Relaxed structures from a DFT study of F on C's site at the C core of the basal 30° Shockley partial in SiC (P63mc)

They can include metastable forms and reference structures, such as a clean host or a free molecule. Learned potentials proposed many of the starting structures, and made any amorphous part.

The defect in the dipole's cell (C447FSi448, charge +1), relaxed in r2SCAN:
896
Lattice="19.1785 -20.1684 -0.681 18.2296 20.1684 0.7312 0 0 12.3107" pbc="T T T"
C 20.714 -0.311 0.024
Si 20.824 -2.199 0.146
C 15.394 -0.317 0.123
Si 11.865 0.276 0.081
Si 17.15 0.311 0.055
C 17.266 -17.957 0.185
Si 20.823 -17.33 0.183
C 20.878 -15.44 0.238
C 20.899 -5.352 0.249
Si 19.109 -4.729 0.242
C 19.058 -2.834 0.176
C 24.436 -2.799 0.191
Si 15.494 -2.214 0.224
Si 26.212 -2.136 0.199
C 15.549 -15.434 0.284
Si 19.104 -14.807 0.254
C 19.135 -12.912 0.288
C 24.488 -12.916 0.3
Si 15.581 -12.287 0.327
Si 20.917 -12.286 0.286
Si 26.273 -12.29 0.338
C 15.591 -10.402 0.33
C 20.929 -10.395 0.3
Si 17.366 -9.77 0.305
Si 22.709 -9.758 0.317
C 17.361 -7.876 0.292
C 22.706 -7.858 0.315
Si 15.581 -7.258 0.31
Si 20.918 -7.242 0.286
C 15.56 -5.37 0.29
Si 13.781 -4.746 0.339
Si 24.476 -4.695 0.28
C 13.737 -2.839 0.319
C 13.803 -12.902 0.368
C 10.256 -10.387 0.434
C 26.281 -10.394 0.37
Si 12.036 -9.772 0.383
Si 28.066 -9.765 0.438
C 12.033 -7.889 0.369
Si 10.254 -7.281 0.429
Si 26.284 -7.209 0.386
C 10.251 -5.405 0.437
C 26.282 -5.299 0.357
Si 10.25 -2.307 0.356
C 28.066 -7.856 0.469
Si 8.481 -4.779 0.503
Si 29.896 -4.7 0.539
C 8.489 -2.896 0.539
C 31.673 -5.354 0.591
C 29.941 -2.803 0.601
Si 4.999 -2.22 0.647
Si 8.641 0.249 0.573
C 3.221 -2.842 0.661
Si 31.754 -2.193 0.686
C 5.074 -0.323 0.738
C 31.88 -0.298 0.833
Si 3.32 0.314 0.766
Si 35.419 0.32 0.831
Si 30.143 0.344 0.909
C 8.753 2.145 0.892
C 3.414 2.206 0.855
Si 6.968 2.809 0.873
Si 5.273 5.354 0.941
C 30.202 2.242 1.025
Si 33.736 2.845 0.958
C 7.057 4.704 0.964
Si 12.564 2.911 1.094
Si 28.481 2.973 1.143
Si 10.662 5.332 1.069
Si 32.014 5.375 1.07
C 10.679 7.224 1.097
C 12.478 4.725 1.203
C 28.49 4.829 1.165
Si 26.71 5.423 1.244
C 26.708 7.301 1.235
Si 12.47 7.852 1.19
Si 28.487 7.907 1.177
C 12.463 9.747 1.205
Si 24.927 10.403 1.232
C 24.93 12.286 1.23
Si 12.472 12.92 1.241
C 25.001 2.253 1.319
C 23.183 4.755 1.326
Si 16.081 5.349 1.325
Si 21.407 5.374 1.346
C 16.05 7.241 1.276
C 21.384 7.266 1.31
Si 17.829 7.875 1.302
Si 23.155 7.899 1.287
C 17.817 9.763 1.288
C 23.149 9.78 1.268
Si 14.248 10.387 1.254
Si 19.597 10.399 1.291
C 14.252 12.286 1.275
C 19.603 12.292 1.298
Si 17.827 12.914 1.305
Si 23.159 12.911 1.272
C 17.852 14.803 1.335
C 23.176 14.796 1.303
Si 16.08 15.436 1.334
Si 21.41 15.432 1.335
Si 25.078 0.353 1.441
C 19.708 2.215 1.435
Si 17.923 2.838 1.438
Si 23.227 2.866 1.377
C 17.865 4.725 1.36
C 16.132 17.332 1.395
Si 17.921 17.963 1.411
C 23.347 -0.297 1.534
Si 19.814 0.32 1.548
C 14.279 2.209 1.452
C 18.001 19.858 1.487
C 18.065 -0.323 1.593
Si 14.445 0.304 1.635
C 19.926 -17.959 1.71
Si 18.16 -17.328 1.732
C 21.735 -2.822 1.705
Si 18.157 -2.213 1.704
Si 23.506 -2.18 1.696
C 18.21 -15.439 1.788
Si 16.441 -14.805 1.822
Si 21.778 -14.81 1.787
C 21.811 -12.913 1.821
Si 18.247 -12.288 1.833
Si 23.594 -12.286 1.84
C 18.258 -10.4 1.841
Si 20.036 -9.766 1.837
C 20.031 -7.87 1.827
Si 18.248 -7.253 1.824
C 18.228 -5.365 1.792
C 23.584 -5.333 1.821
Si 16.446 -4.741 1.809
Si 21.785 -4.717 1.782
C 16.4 -2.848 1.754
C 27.209 -2.722 1.817
C 12.646 -0.279 1.777
C 16.467 -12.912 1.856
Si 12.922 -12.274 1.918
C 12.926 -10.395 1.913
C 23.605 -10.392 1.862
Si 14.701 -9.77 1.873
Si 25.388 -9.754 1.904
C 14.694 -7.878 1.858
C 25.387 -7.845 1.914
Si 12.913 -7.264 1.896
Si 23.597 -7.227 1.859
C 12.894 -5.375 1.887
Si 27.193 -4.654 1.902
Si 12.821 -2.203 1.859
Si 9.364 -9.771 1.981
C 9.363 -7.893 1.972
Si 7.591 -7.27 2.029
Si 28.965 -7.225 2.027
C 28.977 -5.32 2.046
Si 11.117 -4.75 1.961
C 11.069 -2.813 1.971
C 7.603 -5.39 2.054
Si 5.841 -4.745 2.107
Si 7.674 -2.253 2.121
Si 29.053 -2.16 2.142
Si 32.581 -4.725 2.154
C 5.883 -2.848 2.162
C 32.632 -2.828 2.223
Si 2.347 -2.208 2.21
C 7.839 -0.355 2.19
F 11.15 2.457 2.229
Si 34.431 -2.203 2.261
C 2.419 -0.312 2.284
Si 0.663 0.319 2.307
Si 6.023 0.291 2.266
Si 27.638 0.551 2.349
C 34.52 -0.308 2.36
Si 32.761 0.329 2.398
C 6.111 2.184 2.413
Si 4.324 2.826 2.411
Si 9.475 2.867 2.448
C 29.276 -0.294 2.453
C 32.843 2.219 2.493
C 4.381 4.719 2.47
Si 7.942 5.36 2.529
Si 31.091 2.862 2.565
C 9.726 4.694 2.57
C 31.123 4.751 2.615
C 7.987 7.247 2.564
Si 9.783 7.85 2.635
C 27.621 2.37 2.707
Si 29.369 5.42 2.697
C 13.367 7.2 2.744
C 29.375 7.298 2.707
C 9.783 9.751 2.668
Si 11.567 10.388 2.735
Si 25.854 2.92 2.828
C 25.828 4.793 2.801
Si 13.391 5.292 2.784
Si 24.056 5.399 2.848
C 18.721 7.253 2.848
C 24.043 7.284 2.823
Si 15.15 7.854 2.803
Si 20.495 7.885 2.846
Si 25.818 7.906 2.78
C 15.139 9.747 2.799
C 20.485 9.771 2.829
C 25.815 9.781 2.763
Si 16.923 10.389 2.824
Si 22.262 10.405 2.811
C 11.569 12.294 2.764
C 16.93 12.286 2.838
C 22.268 12.293 2.813
Si 15.151 12.911 2.825
Si 20.495 12.915 2.838
C 22.359 2.23 2.935
C 15.19 4.7 2.865
C 20.529 4.736 2.897
Si 18.749 5.36 2.892
C 15.178 14.803 2.857
C 20.517 14.802 2.868
Si 18.749 15.434 2.884
C 18.795 17.329 2.94
C 26.059 -0.247 2.994
C 17.038 2.2 2.981
Si 15.247 2.819 2.981
Si 20.582 2.848 2.959
C 20.705 -0.312 3.104
Si 17.16 0.303 3.108
Si 22.452 0.336 3.054
Si 20.821 -2.2 3.225
C 15.412 -0.343 3.157
C 17.266 -17.957 3.262
Si 20.827 -17.331 3.26
C 20.88 -15.441 3.317
Si 19.105 -14.808 3.331
C 20.899 -5.353 3.328
Si 19.108 -4.73 3.32
C 19.056 -2.835 3.255
C 24.452 -2.786 3.267
Si 15.5 -2.234 3.281
Si 26.24 -2.117 3.283
C 15.549 -15.434 3.361
C 13.804 -12.902 3.445
C 19.136 -12.913 3.366
C 24.49 -12.919 3.38
Si 15.582 -12.287 3.403
Si 20.918 -12.287 3.364
Si 26.275 -12.296 3.426
C 15.591 -10.403 3.404
C 20.929 -10.397 3.378
Si 17.367 -9.772 3.382
Si 22.709 -9.76 3.396
C 12.034 -7.89 3.445
C 17.363 -7.879 3.368
C 22.705 -7.86 3.394
Si 15.584 -7.263 3.387
Si 20.918 -7.243 3.365
C 15.566 -5.376 3.363
C 26.284 -5.299 3.433
Si 13.786 -4.761 3.403
Si 24.481 -4.688 3.357
C 13.748 -2.868 3.364
C 10.256 -10.386 3.511
C 26.282 -10.398 3.452
Si 12.036 -9.773 3.459
Si 28.067 -9.768 3.517
C 28.066 -7.858 3.546
Si 10.254 -7.283 3.496
Si 26.285 -7.21 3.463
C 10.253 -5.409 3.505
Si 11.945 0.292 3.518
Si 8.485 -4.778 3.593
Si 29.894 -4.702 3.621
Si 10.258 -2.29 3.621
C 31.672 -5.356 3.669
C 8.495 -2.894 3.653
C 3.223 -2.841 3.732
C 29.937 -2.805 3.691
Si 5.002 -2.218 3.715
Si 31.748 -2.189 3.77
C 5.086 -0.321 3.781
Si 3.326 0.313 3.823
Si 8.626 0.267 3.825
C 31.86 -0.295 3.929
Si 35.42 0.32 3.909
C 3.421 2.204 3.932
Si 30.103 0.352 4.004
C 8.849 2.157 4.008
Si 7.015 2.816 3.99
Si 33.736 2.846 4.035
Si 5.28 5.351 4.028
C 30.205 2.24 4.109
C 7.067 4.704 4.051
Si 32.015 5.375 4.147
C 10.268 -0.464 4.215
Si 28.475 2.929 4.23
C 28.485 4.805 4.247
Si 10.69 5.254 4.163
C 10.689 7.179 4.173
C 12.474 4.531 4.255
Si 26.712 5.417 4.322
C 26.709 7.297 4.313
Si 12.467 7.833 4.262
Si 28.486 7.909 4.254
C 12.461 9.736 4.28
C 23.15 9.779 4.345
Si 14.245 10.38 4.331
Si 24.927 10.404 4.308
C 24.93 12.287 4.305
Si 12.472 12.918 4.318
Si 23.159 12.912 4.347
C 25 2.263 4.393
C 17.866 4.718 4.438
C 23.183 4.755 4.403
Si 16.08 5.339 4.404
Si 21.407 5.374 4.423
C 16.051 7.233 4.352
C 21.384 7.266 4.387
Si 17.828 7.872 4.379
Si 23.155 7.899 4.363
C 17.815 9.76 4.366
Si 19.596 10.398 4.369
C 14.251 12.281 4.353
C 19.602 12.291 4.376
Si 17.826 12.911 4.382
C 17.852 14.801 4.413
C 23.177 14.798 4.374
Si 16.081 15.435 4.411
Si 21.411 15.433 4.41
Si 25.117 0.37 4.501
C 19.709 2.212 4.513
Si 12.629 2.535 4.479
Si 17.924 2.829 4.517
Si 23.228 2.867 4.451
C 16.133 17.331 4.472
Si 17.921 17.962 4.489
C 23.367 -0.288 4.594
Si 19.807 0.317 4.627
C 14.457 2.135 4.553
C 18.002 19.858 4.566
C 18.051 -0.324 4.675
Si 14.601 0.246 4.731
C 19.929 -17.96 4.786
Si 18.162 -17.33 4.809
C 16.39 -2.848 4.835
C 21.738 -2.819 4.78
Si 18.152 -2.214 4.782
Si 23.511 -2.173 4.768
C 18.211 -15.44 4.866
Si 16.441 -14.805 4.9
Si 21.779 -14.809 4.866
C 16.467 -12.912 4.933
C 21.811 -12.912 4.9
Si 18.247 -12.289 4.911
Si 23.597 -12.289 4.92
C 18.257 -10.401 4.919
C 23.606 -10.394 4.94
Si 20.035 -9.767 4.915
C 14.707 -7.894 4.935
C 20.03 -7.871 4.905
Si 18.248 -7.254 4.902
Si 23.597 -7.228 4.935
C 18.227 -5.365 4.871
C 23.585 -5.333 4.896
Si 16.442 -4.744 4.889
Si 21.787 -4.716 4.858
C 27.2 -2.732 4.898
Si 12.904 -2.308 4.943
C 12.925 -0.449 4.89
Si 12.922 -12.273 4.994
C 12.928 -10.395 4.99
Si 14.706 -9.778 4.95
Si 25.388 -9.755 4.983
C 9.366 -7.886 5.049
C 25.387 -7.845 4.992
Si 12.932 -7.288 4.974
C 12.933 -5.419 4.966
Si 11.158 -4.84 5.035
Si 27.19 -4.658 4.98
C 11.179 -3.009 5.044
Si 9.366 -9.768 5.059
Si 7.59 -7.273 5.106
Si 28.965 -7.227 5.103
C 7.594 -5.397 5.129
C 28.974 -5.325 5.125
Si 5.832 -4.751 5.184
Si 32.583 -4.726 5.231
C 5.851 -2.861 5.239
Si 7.612 -2.243 5.2
Si 29.024 -2.148 5.221
C 32.637 -2.831 5.298
Si 2.354 -2.209 5.287
Si 34.433 -2.203 5.337
C 7.634 -0.341 5.28
C 2.438 -0.312 5.358
C 34.526 -0.308 5.434
Si 0.672 0.317 5.384
Si 5.937 0.304 5.352
C 29.162 -0.263 5.514
Si 32.773 0.33 5.467
C 6.106 2.192 5.496
Si 4.326 2.835 5.489
C 32.847 2.22 5.57
Si 31.095 2.864 5.639
C 4.38 4.722 5.55
Si 7.995 5.311 5.614
C 8.003 7.22 5.643
Si 9.827 2.738 5.664
C 9.794 4.641 5.676
C 31.125 4.753 5.692
Si 9.79 7.838 5.708
C 9.785 9.744 5.74
C 27.592 2.374 5.78
Si 13.382 5.256 5.838
Si 29.37 5.423 5.766
C 13.363 7.18 5.805
C 29.376 7.299 5.781
C 25.816 9.783 5.839
Si 11.567 10.384 5.809
C 11.569 12.291 5.84
C 10.254 -0.525 5.94
Si 25.839 2.93 5.903
C 15.193 4.69 5.943
C 25.822 4.8 5.88
Si 24.052 5.402 5.926
C 18.721 7.252 5.925
C 24.042 7.287 5.901
Si 15.146 7.845 5.874
Si 20.495 7.885 5.923
Si 25.818 7.907 5.857
C 15.136 9.741 5.875
C 20.485 9.77 5.906
Si 16.921 10.386 5.901
Si 22.263 10.405 5.888
C 16.929 12.283 5.915
C 22.269 12.294 5.89
Si 15.151 12.91 5.901
Si 20.496 12.915 5.915
C 15.178 14.802 5.933
C 20.519 14.803 5.944
C 11.647 2.103 6.011
C 22.364 2.23 6.013
Si 20.586 2.846 6.037
C 20.53 4.735 5.974
Si 18.75 5.358 5.969
Si 18.75 15.435 5.961
C 18.799 17.33 6.017
C 25.95 -0.285 6.05
Si 22.465 0.336 6.122
Si 27.592 0.555 6.143
C 17.07 2.196 6.084
Si 15.284 2.805 6.068
C 20.715 -0.312 6.179
Si 17.178 0.301 6.22
C 17.265 -17.958 6.339
Si 20.828 -17.332 6.337
C 19.058 -2.835 6.332
C 24.435 -2.799 6.346
Si 20.824 -2.2 6.301
C 15.441 -0.355 6.3
Si 11.887 0.215 6.293
C 15.548 -15.434 6.439
C 20.88 -15.442 6.394
Si 19.106 -14.808 6.409
C 19.136 -12.913 6.444
Si 20.919 -12.288 6.441
C 17.365 -7.882 6.447
Si 20.919 -7.243 6.442
C 15.572 -5.384 6.447
C 20.9 -5.353 6.405
Si 19.11 -4.731 6.397
Si 24.475 -4.695 6.435
Si 15.513 -2.241 6.387
Si 26.212 -2.136 6.354
C 13.803 -12.902 6.523
C 24.496 -12.925 6.457
Si 15.581 -12.288 6.482
C 15.591 -10.403 6.485
C 20.929 -10.397 6.455
C 26.284 -10.404 6.527
Si 12.036 -9.774 6.539
Si 17.368 -9.773 6.461
Si 22.71 -9.759 6.473
C 12.034 -7.891 6.524
C 22.706 -7.859 6.471
Si 15.587 -7.267 6.466
Si 26.285 -7.21 6.541
C 26.282 -5.3 6.512
Si 13.793 -4.776 6.497
C 13.766 -2.894 6.483
Si 10.254 -2.331 6.515
C 10.256 -10.388 6.588
Si 28.068 -9.77 6.591
C 28.066 -7.859 6.622
Si 10.254 -7.286 6.584
C 10.251 -5.412 6.591
C 31.673 -5.355 6.745
Si 8.48 -4.784 6.659
Si 29.896 -4.7 6.694
C 8.488 -2.905 6.697
Si 8.671 0.244 6.748
C 3.222 -2.843 6.815
C 29.941 -2.803 6.756
Si 5 -2.22 6.8
Si 31.754 -2.193 6.841
C 5.078 -0.324 6.888
Si 3.324 0.312 6.918
C 31.88 -0.298 6.988
Si 35.418 0.32 6.986
C 3.423 2.203 7.008
Si 30.143 0.344 7.064
C 8.846 2.114 7.105
Si 7.047 2.791 7.066
Si 33.735 2.845 7.113
C 7.084 4.686 7.128
Si 5.294 5.342 7.103
C 30.202 2.243 7.18
Si 32.014 5.375 7.225
Si 7.105 7.863 7.179
Si 28.48 2.973 7.298
C 28.49 4.829 7.321
Si 10.698 5.291 7.251
C 10.686 7.202 7.258
Si 12.47 7.835 7.334
Si 28.487 7.907 7.332
C 12.495 4.664 7.391
Si 26.71 5.423 7.399
C 16.05 7.238 7.428
C 26.707 7.3 7.39
Si 23.155 7.899 7.442
C 12.464 9.738 7.353
C 17.816 9.761 7.443
C 23.149 9.779 7.423
Si 14.246 10.382 7.406
Si 19.596 10.398 7.446
Si 24.927 10.402 7.386
C 14.252 12.283 7.43
C 24.93 12.285 7.383
Si 12.472 12.919 7.394
Si 23.159 12.911 7.426
C 25 2.253 7.474
Si 12.537 2.772 7.517
Si 23.227 2.866 7.533
C 17.869 4.723 7.517
C 23.183 4.754 7.481
Si 16.08 5.345 7.478
Si 21.407 5.373 7.501
C 21.384 7.265 7.465
Si 17.828 7.874 7.455
C 19.603 12.292 7.453
Si 17.826 12.912 7.459
C 17.852 14.802 7.489
C 23.176 14.796 7.455
Si 16.08 15.436 7.488
Si 21.411 15.432 7.489
C 16.132 17.331 7.549
Si 25.078 0.354 7.597
C 14.354 2.175 7.597
C 19.721 2.214 7.597
Si 17.941 2.835 7.6
Si 17.921 17.962 7.565
C 18.001 19.858 7.641
C 23.347 -0.296 7.69
Si 19.823 0.319 7.709
C 18.08 -0.327 7.76
Si 14.474 0.283 7.792
C 19.924 -17.959 7.861
Si 18.16 -17.329 7.885
C 18.209 -15.439 7.942
Si 21.782 -14.812 7.941
C 18.232 -5.367 7.949
Si 21.785 -4.717 7.938
C 16.409 -2.856 7.921
C 21.734 -2.822 7.862
Si 18.164 -2.215 7.865
Si 23.506 -2.18 7.851
C 12.686 -0.374 7.914
Si 16.441 -14.805 7.977
C 16.467 -12.912 8.011
C 21.813 -12.914 7.976
Si 18.247 -12.289 7.988
Si 23.598 -12.289 7.994
C 18.258 -10.401 7.997
C 23.606 -10.394 8.016
Si 14.702 -9.772 8.029
Si 20.036 -9.767 7.992
C 14.696 -7.882 8.014
C 20.032 -7.871 7.983
Si 18.25 -7.255 7.979
Si 23.597 -7.228 8.014
C 12.897 -5.386 8.047
C 23.584 -5.333 7.977
Si 16.45 -4.747 7.97
C 27.209 -2.721 7.972
Si 12.842 -2.257 8.003
Si 12.922 -12.274 8.073
C 12.926 -10.396 8.069
Si 9.364 -9.773 8.137
Si 25.389 -9.756 8.057
C 9.363 -7.895 8.128
C 25.387 -7.847 8.069
Si 12.914 -7.271 8.054
Si 11.117 -4.764 8.117
Si 27.193 -4.654 8.057
C 11.074 -2.837 8.128
Si 7.59 -7.274 8.184
Si 28.966 -7.225 8.18
C 7.599 -5.397 8.207
C 28.976 -5.32 8.201
Si 5.839 -4.749 8.261
Si 32.581 -4.725 8.309
C 5.877 -2.853 8.316
Si 7.665 -2.26 8.274
Si 29.053 -2.16 8.297
C 7.825 -0.365 8.345
C 32.632 -2.828 8.378
Si 2.346 -2.209 8.364
Si 34.431 -2.203 8.416
C 2.418 -0.313 8.435
Si 6.021 0.287 8.419
C 34.52 -0.307 8.514
Si 0.663 0.318 8.46
Si 27.638 0.551 8.504
C 29.276 -0.294 8.609
Si 32.761 0.329 8.553
C 6.118 2.177 8.569
C 32.843 2.219 8.648
Si 4.332 2.822 8.563
C 4.386 4.715 8.625
Si 9.777 2.727 8.737
Si 31.091 2.862 8.721
Si 7.992 5.314 8.69
C 8.003 7.223 8.722
C 9.786 4.644 8.751
C 31.123 4.751 8.77
Si 9.787 7.852 8.785
C 9.784 9.753 8.819
C 27.621 2.37 8.862
Si 13.4 5.33 8.924
Si 29.369 5.42 8.852
C 13.374 7.227 8.893
C 29.375 7.298 8.863
Si 25.817 7.906 8.936
C 25.815 9.781 8.918
Si 11.568 10.388 8.884
C 11.569 12.295 8.917
C 11.603 2.125 9.037
Si 25.854 2.92 8.983
C 15.193 4.709 9.018
C 25.828 4.793 8.956
Si 18.75 5.362 9.047
Si 24.056 5.399 9.004
C 18.721 7.255 9.003
C 24.043 7.284 8.979
Si 15.155 7.865 8.953
Si 20.495 7.886 9.001
C 15.143 9.755 8.953
C 20.485 9.771 8.984
Si 16.925 10.393 8.979
Si 22.263 10.405 8.966
C 16.931 12.288 8.993
C 22.268 12.293 8.967
Si 15.152 12.912 8.979
Si 20.495 12.915 8.992
C 15.178 14.804 9.011
C 20.517 14.802 9.022
Si 18.748 15.435 9.038
C 26.059 -0.246 9.149
C 17.047 2.203 9.144
C 22.362 2.231 9.094
Si 15.254 2.821 9.113
Si 20.586 2.849 9.12
C 20.529 4.737 9.054
C 18.795 17.329 9.094
Si 22.455 0.336 9.212
C 15.416 -0.339 9.323
C 20.709 -0.311 9.266
Si 17.163 0.306 9.268
C 17.266 -17.957 9.417
Si 20.822 -17.331 9.41
C 19.058 -2.835 9.416
C 24.452 -2.786 9.422
Si 15.502 -2.229 9.444
Si 20.823 -2.199 9.383
Si 26.24 -2.117 9.438
C 15.549 -15.434 9.516
C 20.878 -15.441 9.469
Si 19.104 -14.807 9.485
C 19.135 -12.912 9.521
C 24.492 -12.919 9.534
Si 20.918 -12.287 9.517
C 20.929 -10.396 9.532
Si 17.367 -9.772 9.538
Si 22.709 -9.759 9.55
C 17.363 -7.879 9.523
C 22.705 -7.86 9.548
Si 15.584 -7.263 9.544
Si 20.919 -7.243 9.52
C 15.567 -5.378 9.521
C 20.899 -5.353 9.484
Si 19.11 -4.73 9.478
Si 24.481 -4.688 9.512
C 13.751 -2.872 9.528
Si 11.799 0.247 9.487
C 13.804 -12.902 9.6
Si 15.582 -12.288 9.558
Si 26.279 -12.3 9.573
C 15.591 -10.403 9.561
C 26.284 -10.4 9.604
Si 12.036 -9.774 9.616
C 12.033 -7.891 9.604
Si 26.285 -7.208 9.617
C 26.284 -5.299 9.587
Si 13.788 -4.764 9.565
C 10.255 -10.386 9.667
Si 28.067 -9.764 9.668
C 28.066 -7.855 9.7
Si 10.254 -7.286 9.653
C 10.25 -5.413 9.664
Si 8.478 -4.789 9.747
C 31.672 -5.354 9.824
Si 29.894 -4.701 9.776
C 8.477 -2.912 9.806
C 29.937 -2.805 9.846
Si 10.232 -2.316 9.769
C 3.219 -2.843 9.887
Si 4.996 -2.221 9.869
Si 31.749 -2.188 9.925
C 5.076 -0.325 9.932
Si 3.32 0.312 9.975
Si 8.591 0.26 9.985
C 31.86 -0.294 10.084
Si 35.421 0.32 10.064
C 3.412 2.204 10.079
Si 7.015 2.809 10.141
Si 30.103 0.352 10.159
C 8.796 2.142 10.197
Si 33.736 2.846 10.19
C 7.069 4.699 10.204
Si 5.284 5.35 10.178
C 10.219 -0.498 10.332
C 30.205 2.24 10.264
Si 10.693 5.308 10.314
Si 32.015 5.375 10.303
C 10.686 7.216 10.333
Si 28.475 2.929 10.386
C 28.486 4.805 10.402
Si 12.469 7.86 10.412
Si 28.486 7.909 10.41
C 12.463 9.754 10.434
C 25.002 2.263 10.549
Si 12.541 2.801 10.52
C 12.5 4.694 10.452
Si 26.712 5.417 10.477
C 16.052 7.245 10.507
C 21.384 7.267 10.543
C 26.708 7.298 10.468
Si 17.83 7.877 10.533
Si 23.155 7.899 10.519
C 17.818 9.765 10.521
C 23.149 9.78 10.5
Si 14.249 10.39 10.484
Si 19.597 10.4 10.524
Si 24.927 10.403 10.464
C 14.253 12.288 10.508
C 19.604 12.293 10.531
C 24.93 12.286 10.461
Si 12.472 12.92 10.472
Si 17.828 12.914 10.537
Si 23.159 12.911 10.502
C 23.175 14.795 10.53
Si 23.23 2.868 10.609
C 17.865 4.725 10.595
C 23.183 4.756 10.559
Si 16.083 5.352 10.552
Si 21.408 5.376 10.579
C 17.853 14.803 10.568
Si 16.081 15.436 10.566
Si 21.409 15.432 10.565
C 16.133 17.331 10.627
Si 17.921 17.962 10.644
Si 25.119 0.371 10.658
C 14.356 2.193 10.656
C 19.705 2.215 10.675
Si 17.919 2.837 10.672
C 18.002 19.858 10.72
C 18.047 -0.319 10.835
C 23.369 -0.288 10.751
Si 14.543 0.296 10.846
Si 19.805 0.32 10.786
C 19.927 -17.96 10.941
C 21.74 -2.819 10.937
Si 18.15 -2.21 10.941
Si 23.512 -2.173 10.924
Si 18.161 -17.329 10.964
C 18.21 -15.439 11.021
Si 21.773 -14.806 11.017
C 18.224 -5.363 11.027
Si 16.439 -4.737 11.047
Si 21.788 -4.715 11.014
C 16.386 -2.839 10.997
C 12.851 -0.362 10.953
Si 16.441 -14.805 11.055
C 16.467 -12.911 11.089
C 21.808 -12.91 11.054
Si 18.246 -12.288 11.066
Si 23.594 -12.286 11.071
C 12.927 -10.395 11.147
C 18.257 -10.4 11.075
C 23.605 -10.391 11.094
Si 14.706 -9.776 11.106
Si 20.035 -9.766 11.07
Si 25.388 -9.752 11.134
C 14.705 -7.891 11.091
C 20.029 -7.87 11.06
C 25.388 -7.844 11.146
Si 12.931 -7.283 11.132
Si 18.246 -7.252 11.057
Si 23.597 -7.227 11.09
C 12.929 -5.411 11.124
C 23.585 -5.333 11.051
Si 27.19 -4.657 11.135
C 27.2 -2.731 11.053
Si 12.877 -2.26 11.07
Si 12.922 -12.273 11.15
Si 9.365 -9.768 11.215
C 9.365 -7.886 11.207
Si 11.155 -4.832 11.19
C 11.168 -2.999 11.198
Si 7.589 -7.274 11.263
Si 28.965 -7.225 11.259
C 7.591 -5.399 11.288
C 28.974 -5.323 11.28
Si 5.828 -4.754 11.34
Si 32.583 -4.726 11.386
C 5.843 -2.866 11.395
Si 7.599 -2.251 11.354
Si 2.353 -2.209 11.443
Si 29.024 -2.148 11.376
C 7.605 -0.352 11.437
C 32.637 -2.83 11.454
Si 34.433 -2.203 11.493
C 2.436 -0.312 11.515
Si 0.671 0.318 11.539
Si 5.914 0.303 11.504
C 34.527 -0.308 11.59
Si 32.773 0.33 11.622
C 6.064 2.194 11.634
Si 4.302 2.838 11.635
C 29.163 -0.263 11.67
C 32.847 2.22 11.725
C 4.37 4.726 11.7
Si 9.76 2.763 11.767
Si 31.095 2.864 11.795
C 9.777 4.666 11.817
C 31.125 4.753 11.847
Si 7.977 5.327 11.76
C 7.998 7.232 11.799
C 27.593 2.374 11.935
Si 29.371 5.423 11.921
C 29.376 7.299 11.937
Si 9.782 7.861 11.859
C 9.783 9.759 11.897
C 11.618 2.165 12.032
C 25.822 4.8 12.036
Si 13.401 5.361 11.984
C 13.373 7.243 11.97
Si 15.158 7.871 12.033
Si 25.818 7.907 12.013
C 15.144 9.759 12.031
C 25.816 9.783 11.996
Si 11.568 10.392 11.966
Si 22.263 10.405 12.044
C 11.569 12.297 11.997
C 22.269 12.295 12.046
C 10.238 -0.494 12.069
Si 25.84 2.931 12.058
C 15.184 4.72 12.097
C 20.53 4.737 12.13
Si 18.75 5.362 12.125
Si 24.053 5.403 12.082
C 18.721 7.255 12.081
C 24.042 7.287 12.056
Si 20.496 7.886 12.079
C 20.486 9.772 12.062
Si 16.927 10.395 12.057
C 16.932 12.289 12.071
Si 15.153 12.913 12.057
Si 20.496 12.916 12.071
C 15.179 14.804 12.089
C 20.519 14.804 12.101
Si 18.75 15.436 12.117
C 25.952 -0.285 12.206
C 17.025 2.208 12.231
C 22.363 2.231 12.169
Si 15.235 2.838 12.182
Si 20.584 2.848 12.194
C 18.798 17.331 12.173
Si 22.464 0.336 12.278
Si 27.593 0.555 12.298
